Relaxed structures: I41md NbP(001) on Fm-3m K2SnCl6(110)

6 cells of NbP(001) on 1 of K2SnCl6(110), with [010] along [1-10]; the film is strained by +4.8% and −1.2% in the plane and −1.5% along its normal. The learned potential PET-MAD placed the film on the substrate, for up to three pairs of terminations. DFT then relaxed up to 6 Å on each side of the interface, with the rest of the substrate held and the rest of the film rigid, and the same atoms of each slab alone.

The interface (36 Cl, 12 K, 30 Nb, 30 P and 6 Sn atoms), relaxed in r2SCAN+rVV10:
114
Lattice="6.9867 0 0 0 9.8807 0 0 0 48" pbc="T T F"
Cl 1.7 4.948 6.778
Cl 5.284 4.937 6.78
Sn 3.49 4.939 8.386
Cl 3.482 2.498 8.479
Cl 3.497 7.381 8.481
K 6.981 2.726 8.695
K 6.982 7.162 8.703
Cl 5.283 0.008 10.205
Cl 1.807 4.944 10.21
Cl 5.17 4.937 10.213
Cl 1.699 9.877 10.202
K 3.491 2.496 11.944
K 3.49 7.383 11.945
Sn 0 0.001 11.958
Cl 0.005 2.441 11.98
Cl 6.979 7.443 11.979
Cl 1.723 0 13.676
Cl 5.264 0 13.676
Cl 1.77 4.94 13.723
Cl 5.216 4.94 13.723
K 0 2.47 15.446
Cl 3.493 2.504 15.446
Sn 3.493 4.94 15.446
K 0 7.41 15.446
Cl 3.493 7.377 15.446
Cl 1.723 0 17.216
Cl 5.264 0 17.216
Cl 1.77 4.94 17.169
Cl 5.216 4.94 17.169
Sn 0 0 18.939
Cl 0 2.437 18.939
K 3.493 2.47 18.939
Cl 0 7.444 18.939
K 3.493 7.41 18.939
Cl 1.723 0 20.662
Cl 5.264 0 20.662
Cl 1.77 4.94 20.71
Cl 5.216 4.94 20.71
K 0.107 7.293 22.167
Cl 3.442 7.457 22.212
K 6.967 2.527 22.392
Sn 3.492 4.999 22.447
Cl 3.52 2.552 22.546
Cl 5.295 5.266 24.123
Cl 1.772 5.011 24.177
Cl 5.835 1.117 24.87
Cl 1.069 8.569 24.899
K 4.191 8.439 24.969
K 3.796 3.128 25.796
Sn 0.069 9.172 27.117
Cl 3.423 0.411 27.243
Cl 0.001 6.489 27.212
Cl 3.485 6.464 27.203
Cl 0.027 3.317 27.333
Nb 1.737 6.708 29.134
Nb 5.227 6.694 29.138
Nb 1.785 0.157 29.209
Nb 5.18 0.16 29.156
Nb 1.644 3.413 29.336
Nb 5.338 3.414 29.342
P 3.485 5.044 30.042
P 3.491 8.347 30.044
P 6.971 8.379 30.043
P 6.981 1.686 30.118
P 3.493 1.853 30.075
P 6.983 5.131 30.123
Nb 1.739 5.082 31.946
Nb 5.235 5.08 31.944
Nb 1.744 8.373 31.912
Nb 5.224 8.373 31.906
Nb 1.733 1.79 31.967
Nb 5.24 1.789 31.963
P 3.484 0.138 32.87
P 6.979 0.128 32.879
P 3.487 3.436 32.885
P 6.98 3.432 32.887
P 3.487 6.728 32.866
P 6.979 6.739 32.873
Nb 3.486 1.787 34.79
Nb 6.979 1.787 34.79
Nb 3.486 5.081 34.79
Nb 6.979 5.081 34.79
Nb 3.486 8.374 34.79
Nb 6.979 8.374 34.79
P 1.739 0.141 35.697
P 5.232 0.141 35.697
P 1.739 3.435 35.697
P 5.232 3.435 35.697
P 1.739 6.729 35.697
P 5.232 6.729 35.697
Nb 3.487 0.138 37.554
Nb 6.98 0.138 37.554
Nb 3.487 3.431 37.554
Nb 6.98 3.431 37.554
Nb 3.487 6.725 37.554
Nb 6.98 6.725 37.554
P 1.74 1.784 38.506
P 5.234 1.784 38.506
P 1.74 5.077 38.506
P 5.234 5.077 38.506
P 1.74 8.371 38.506
P 5.234 8.371 38.506
Nb 1.744 0.136 40.453
Nb 5.238 0.136 40.453
Nb 1.744 3.429 40.453
Nb 5.238 3.429 40.453
Nb 1.744 6.723 40.453
Nb 5.238 6.723 40.453
P 3.488 1.784 41.29
P 6.981 1.784 41.29
P 3.488 5.077 41.29
P 6.981 5.077 41.29
P 3.488 8.371 41.29
P 6.981 8.371 41.29

The slab of Fm-3m K2SnCl6(110) alone (36 Cl, 12 K and 6 Sn atoms), relaxed in r2SCAN+rVV10:
54
Lattice="6.9867 0 0 0 9.8807 0 0 0 34.56" pbc="T T F"
Cl 1.7 4.948 6.862
Cl 5.284 4.937 6.865
Sn 3.49 4.939 8.47
Cl 3.482 2.498 8.563
Cl 3.497 7.381 8.565
K 6.981 2.726 8.779
K 6.982 7.162 8.788
Cl 5.283 0.008 10.289
Cl 1.807 4.944 10.295
Cl 5.17 4.937 10.297
Cl 1.699 9.877 10.286
Sn 0 0.001 12.043
K 3.491 2.496 12.029
K 3.49 7.383 12.029
Cl 0.005 2.441 12.064
Cl 6.979 7.443 12.063
Cl 1.723 0 13.76
Cl 5.264 0 13.76
Cl 1.77 4.94 13.807
Cl 5.216 4.94 13.807
K 0 2.47 15.53
Cl 3.493 2.504 15.53
Sn 3.493 4.94 15.53
K 0 7.41 15.53
Cl 3.493 7.377 15.53
Cl 1.723 0 17.301
Cl 5.264 0 17.301
Cl 1.77 4.94 17.253
Cl 5.216 4.94 17.253
Sn 0 0 19.024
Cl 0 2.437 19.024
K 3.493 2.47 19.024
Cl 0 7.444 19.024
K 3.493 7.41 19.024
Cl 1.723 0 20.747
Cl 5.264 0 20.747
Cl 1.77 4.94 20.794
Cl 5.216 4.94 20.794
K 0.004 2.438 22.539
Cl 3.489 2.499 22.489
Sn 3.493 4.937 22.517
Cl 3.498 7.376 22.499
K 6.983 7.436 22.54
Cl 5.305 0.008 24.25
Cl 1.788 4.937 24.263
Cl 5.199 4.927 24.263
Cl 1.685 9.878 24.253
K 3.49 2.2 25.767
K 3.494 7.68 25.767
Cl 0.011 2.437 25.976
Cl 6.979 7.438 25.957
Sn 0 9.878 26.083
Cl 1.8 9.864 27.681
Cl 5.183 9.877 27.677

The strained slab of I41md NbP(001) alone (30 Nb and 30 P atoms), relaxed in r2SCAN+rVV10:
60
Lattice="6.9867 0 0 0 9.8807 0 0 0 25.6" pbc="T T F"
Nb 1.744 0.086 6.794
Nb 5.237 0.086 6.794
Nb 1.744 3.376 6.786
Nb 5.237 3.376 6.786
Nb 1.744 6.666 6.794
Nb 5.237 6.666 6.794
P 3.49 1.732 7.469
P 6.984 1.732 7.469
P 3.49 5.02 7.469
P 6.984 5.02 7.469
P 3.49 8.316 7.46
P 6.984 8.316 7.46
Nb 1.744 1.729 9.392
Nb 5.237 1.729 9.392
Nb 1.744 5.021 9.392
Nb 5.237 5.021 9.392
Nb 1.744 8.316 9.388
Nb 5.237 8.316 9.388
P 3.491 0.081 10.322
P 6.984 0.082 10.322
P 3.491 3.375 10.323
P 6.984 3.375 10.323
P 3.491 6.669 10.322
P 6.984 6.669 10.322
Nb 3.491 1.728 12.236
Nb 6.984 1.728 12.236
Nb 3.491 5.022 12.236
Nb 6.984 5.022 12.236
Nb 3.491 8.316 12.236
Nb 6.984 8.316 12.236
P 1.744 0.083 13.143
P 5.237 0.083 13.143
P 1.744 3.376 13.143
P 5.237 3.376 13.143
P 1.744 6.67 13.143
P 5.237 6.67 13.143
Nb 3.492 0.079 15
Nb 6.985 0.079 15
Nb 3.492 3.373 15
Nb 6.985 3.373 15
Nb 3.492 6.666 15
Nb 6.985 6.666 15
P 1.746 1.725 15.951
P 5.239 1.725 15.951
P 1.746 5.018 15.951
P 5.239 5.018 15.951
P 1.746 8.312 15.951
P 5.239 8.312 15.951
Nb 1.75 0.077 17.899
Nb 5.243 0.077 17.899
Nb 1.75 3.371 17.899
Nb 5.243 3.371 17.899
Nb 1.75 6.664 17.899
Nb 5.243 6.664 17.899
P 0 1.725 18.736
P 3.493 1.725 18.736
P 0 5.019 18.736
P 3.493 5.019 18.736
P 0 8.312 18.736
P 3.493 8.312 18.736
